Relaxed structures: P63/mmc GaS(0001) on F-43m GaSb(110)

10 cells of GaS(0001) on 4 of GaSb(110), with [1-100] along [001]; the film is strained by −1.4% and −3.4% in the plane and +1.6% along its normal. The learned potential PET-MAD placed the film on the substrate, for up to three pairs of terminations. DFT then relaxed up to 6 Å on each side of the interface, with the rest of the substrate held and the rest of the film rigid, and the same atoms of each slab alone.

The interface (104 Ga, 60 S and 44 Sb atoms), relaxed in r2SCAN+rVV10:
208
Lattice="0 6.1097 0 -17.2809 0 0 0 0 60.48" pbc="T T F"
Sb -15.126 1.736 7.316
Sb -10.806 1.736 7.316
Sb -6.486 1.736 7.316
Sb -2.166 1.736 7.316
Ga -12.968 0.458 8.095
Ga -8.648 0.458 8.095
Ga -4.328 0.458 8.095
Ga -0.007 0.458 8.095
Ga -15.116 3.026 9.653
Ga -10.796 3.026 9.653
Ga -6.476 3.026 9.653
Ga -2.155 3.026 9.653
Sb -17.278 4.568 9.781
Sb -12.958 4.568 9.781
Sb -8.637 4.568 9.781
Sb -4.317 4.568 9.781
Ga -17.278 0.015 11.924
Ga -12.958 0.015 11.924
Ga -8.637 0.015 11.924
Ga -4.317 0.015 11.924
Sb -15.118 1.552 11.888
Sb -10.797 1.552 11.888
Sb -6.477 1.552 11.888
Sb -2.157 1.552 11.888
Ga -15.121 3.055 14.07
Ga -10.801 3.055 14.07
Ga -6.48 3.055 14.07
Ga -2.16 3.055 14.07
Sb -12.961 4.582 14.07
Sb -8.64 4.582 14.07
Sb -4.32 4.582 14.07
Sb 0 4.582 14.07
Ga -12.961 0 16.23
Ga -8.64 0 16.23
Ga -4.32 0 16.23
Ga 0 0 16.23
Sb -15.121 1.527 16.23
Sb -10.801 1.527 16.23
Sb -6.48 1.527 16.23
Sb -2.16 1.527 16.23
Ga -15.121 3.055 18.39
Ga -10.801 3.055 18.39
Ga -6.48 3.055 18.39
Ga -2.16 3.055 18.39
Sb -12.961 4.582 18.39
Sb -8.64 4.582 18.39
Sb -4.32 4.582 18.39
Sb 0 4.582 18.39
Ga -12.961 0 20.55
Ga -8.64 0 20.55
Ga -4.32 0 20.55
Ga 0 0 20.55
Sb -15.121 1.527 20.55
Sb -10.801 1.527 20.55
Sb -6.48 1.527 20.55
Sb -2.16 1.527 20.55
Ga -15.121 3.055 22.71
Ga -10.801 3.055 22.71
Ga -6.48 3.055 22.71
Ga -2.16 3.055 22.71
Sb -12.961 4.582 22.71
Sb -8.64 4.582 22.71
Sb -4.32 4.582 22.71
Sb 0 4.582 22.71
Ga -12.962 0.01 24.854
Ga -8.644 0.01 24.854
Ga -4.324 0.01 24.853
Ga -0.001 0.01 24.853
Sb -15.122 1.542 24.884
Sb -10.803 1.543 24.886
Sb -6.483 1.541 24.883
Sb -2.162 1.54 24.881
Sb -12.965 4.555 27.005
Sb -8.645 4.555 27.004
Sb -4.324 4.558 27.004
Sb -0.005 4.558 27.005
Ga -15.124 3.016 27.096
Ga -10.805 3.013 27.104
Ga -6.486 3.016 27.096
Ga -2.164 3.018 27.089
Ga -12.971 0.435 28.701
Ga -8.644 0.435 28.7
Ga -4.324 0.441 28.698
Ga -0.01 0.442 28.698
Sb -15.129 1.74 29.435
Sb -10.807 1.724 29.437
Sb -6.485 1.739 29.434
Sb -2.167 1.753 29.433
S -2.148 0.443 32.802
S -15.98 0.453 32.79
S -12.523 0.471 32.769
S -9.056 0.472 32.767
S -5.596 0.454 32.787
S -14.241 3.533 32.768
S -10.789 3.543 32.78
S -7.336 3.533 32.768
S -3.878 3.519 32.755
S -0.418 3.518 32.755
Ga -15.972 2.493 33.876
Ga -12.516 2.499 33.882
Ga -9.06 2.5 33.882
Ga -5.606 2.493 33.876
Ga -2.148 2.489 33.874
Ga -14.241 5.543 33.897
Ga -7.336 5.545 33.894
Ga -3.879 5.523 33.905
Ga -0.418 5.522 33.906
Ga -10.788 5.559 33.891
Ga -15.972 2.492 36.317
Ga -12.516 2.49 36.319
Ga -9.06 2.49 36.319
Ga -5.604 2.492 36.316
Ga -2.148 2.493 36.316
Ga -14.244 5.546 36.326
Ga -10.788 5.549 36.324
Ga -7.333 5.546 36.324
Ga -3.877 5.542 36.33
Ga -0.419 5.542 36.331
S -15.973 0.468 37.436
S -12.516 0.468 37.436
S -9.06 0.468 37.436
S -5.604 0.468 37.436
S -2.148 0.468 37.436
S -14.245 3.523 37.436
S -10.788 3.523 37.436
S -7.332 3.523 37.436
S -3.876 3.523 37.436
S -0.42 3.523 37.436
S -15.97 2.492 40.606
S -12.513 2.492 40.606
S -9.057 2.492 40.606
S -5.601 2.492 40.606
S -2.145 2.492 40.606
S -14.242 5.547 40.606
S -10.785 5.547 40.606
S -7.329 5.547 40.606
S -3.873 5.547 40.606
S -0.417 5.547 40.606
Ga -15.97 0.471 41.718
Ga -12.513 0.471 41.718
Ga -9.057 0.471 41.718
Ga -5.601 0.471 41.718
Ga -2.145 0.471 41.718
Ga -14.241 3.526 41.718
Ga -10.785 3.526 41.718
Ga -7.329 3.526 41.718
Ga -3.873 3.526 41.718
Ga -0.417 3.526 41.718
Ga -15.973 0.474 44.146
Ga -12.516 0.474 44.146
Ga -9.06 0.474 44.146
Ga -5.604 0.474 44.146
Ga -2.148 0.474 44.146
Ga -14.244 3.529 44.146
Ga -10.788 3.529 44.146
Ga -7.332 3.529 44.146
Ga -3.876 3.529 44.146
Ga -0.42 3.529 44.146
S -15.973 2.496 45.26
S -12.517 2.496 45.26
S -9.061 2.496 45.26
S -5.605 2.496 45.26
S -2.148 2.496 45.26
S -14.245 5.551 45.26
S -10.789 5.551 45.26
S -7.333 5.551 45.26
S -3.877 5.551 45.26
S -0.42 5.551 45.26
S -15.973 0.469 48.505
S -12.517 0.469 48.505
S -9.06 0.469 48.505
S -5.604 0.469 48.505
S -2.148 0.469 48.505
S -14.245 3.524 48.505
S -10.789 3.524 48.505
S -7.332 3.524 48.505
S -3.876 3.524 48.505
S -0.42 3.524 48.505
Ga -15.971 2.492 49.619
Ga -12.515 2.492 49.619
Ga -9.059 2.492 49.619
Ga -5.603 2.492 49.619
Ga -2.147 2.492 49.619
Ga -14.243 5.547 49.619
Ga -10.787 5.547 49.619
Ga -7.331 5.547 49.619
Ga -3.875 5.547 49.619
Ga -0.418 5.547 49.619
Ga -15.973 2.496 52.06
Ga -12.517 2.496 52.06
Ga -9.061 2.496 52.06
Ga -5.605 2.496 52.06
Ga -2.148 2.496 52.06
Ga -14.245 5.551 52.06
Ga -10.789 5.551 52.06
Ga -7.333 5.551 52.06
Ga -3.877 5.551 52.06
Ga -0.42 5.551 52.06
S -15.973 0.474 53.178
S -12.517 0.474 53.178
S -9.061 0.474 53.178
S -5.605 0.474 53.178
S -2.148 0.474 53.178
S -14.245 3.529 53.178
S -10.789 3.529 53.178
S -7.333 3.529 53.178
S -3.877 3.529 53.178
S -0.42 3.529 53.178

The strained slab of P63/mmc GaS(0001) alone (60 Ga and 60 S atoms), relaxed in r2SCAN+rVV10:
120
Lattice="0 6.1097 0 -17.2809 0 0 0 0 33.6" pbc="T T F"
S -15.974 0.47 6.594
S -12.518 0.47 6.594
S -9.062 0.47 6.594
S -5.605 0.47 6.594
S -2.149 0.47 6.594
S -14.246 3.525 6.594
S -10.79 3.525 6.594
S -7.333 3.525 6.594
S -3.877 3.525 6.594
S -0.421 3.525 6.594
Ga -15.974 2.493 7.71
Ga -12.518 2.493 7.71
Ga -9.062 2.493 7.71
Ga -5.605 2.493 7.71
Ga -2.149 2.493 7.71
Ga -14.246 5.548 7.71
Ga -10.79 5.548 7.71
Ga -7.333 5.548 7.71
Ga -3.877 5.548 7.71
Ga -0.421 5.548 7.71
Ga -15.972 2.49 10.15
Ga -12.516 2.49 10.15
Ga -9.06 2.49 10.15
Ga -5.604 2.49 10.15
Ga -2.148 2.49 10.15
Ga -14.244 5.545 10.15
Ga -10.788 5.545 10.15
Ga -7.332 5.545 10.15
Ga -3.876 5.545 10.15
Ga -0.419 5.545 10.15
S -15.973 0.468 11.264
S -12.517 0.468 11.264
S -9.061 0.468 11.264
S -5.605 0.468 11.264
S -2.149 0.468 11.264
S -14.245 3.523 11.264
S -10.789 3.523 11.264
S -7.333 3.523 11.264
S -3.877 3.523 11.264
S -0.421 3.523 11.264
S -15.97 2.492 14.435
S -12.514 2.492 14.435
S -9.058 2.492 14.435
S -5.602 2.492 14.435
S -2.146 2.492 14.435
S -14.242 5.547 14.435
S -10.786 5.547 14.435
S -7.33 5.547 14.435
S -3.874 5.547 14.435
S -0.418 5.547 14.435
Ga -15.97 0.471 15.546
Ga -12.514 0.471 15.546
Ga -9.058 0.471 15.546
Ga -5.602 0.471 15.546
Ga -2.146 0.471 15.546
Ga -14.242 3.526 15.546
Ga -10.786 3.526 15.546
Ga -7.33 3.526 15.546
Ga -3.874 3.526 15.546
Ga -0.417 3.526 15.546
Ga -15.973 0.474 17.975
Ga -12.517 0.474 17.975
Ga -9.061 0.474 17.975
Ga -5.605 0.474 17.975
Ga -2.149 0.474 17.975
Ga -14.245 3.529 17.975
Ga -10.789 3.529 17.975
Ga -7.333 3.529 17.975
Ga -3.877 3.529 17.975
Ga -0.42 3.529 17.975
S -15.974 2.496 19.088
S -12.518 2.496 19.088
S -9.062 2.496 19.088
S -5.605 2.496 19.088
S -2.149 2.496 19.088
S -14.246 5.551 19.088
S -10.79 5.551 19.088
S -7.333 5.551 19.088
S -3.877 5.551 19.088
S -0.421 5.551 19.088
S -15.974 0.47 22.334
S -12.518 0.47 22.334
S -9.061 0.47 22.334
S -5.605 0.47 22.334
S -2.149 0.47 22.334
S -14.246 3.525 22.334
S -10.789 3.525 22.334
S -7.333 3.525 22.334
S -3.877 3.525 22.334
S -0.421 3.525 22.334
Ga -15.972 2.493 23.447
Ga -12.516 2.493 23.447
Ga -9.06 2.493 23.447
Ga -5.604 2.493 23.447
Ga -2.147 2.493 23.447
Ga -14.244 5.547 23.447
Ga -10.788 5.547 23.447
Ga -7.332 5.547 23.447
Ga -3.875 5.547 23.447
Ga -0.419 5.547 23.447
Ga -15.974 2.496 25.888
Ga -12.518 2.496 25.888
Ga -9.062 2.496 25.888
Ga -5.605 2.496 25.888
Ga -2.149 2.496 25.888
Ga -14.246 5.551 25.888
Ga -10.79 5.551 25.888
Ga -7.333 5.551 25.888
Ga -3.877 5.551 25.888
Ga -0.421 5.551 25.888
S -15.974 0.474 27.006
S -12.518 0.474 27.006
S -9.062 0.474 27.006
S -5.605 0.474 27.006
S -2.149 0.474 27.006
S -14.246 3.529 27.006
S -10.79 3.529 27.006
S -7.333 3.529 27.006
S -3.877 3.529 27.006
S -0.421 3.529 27.006
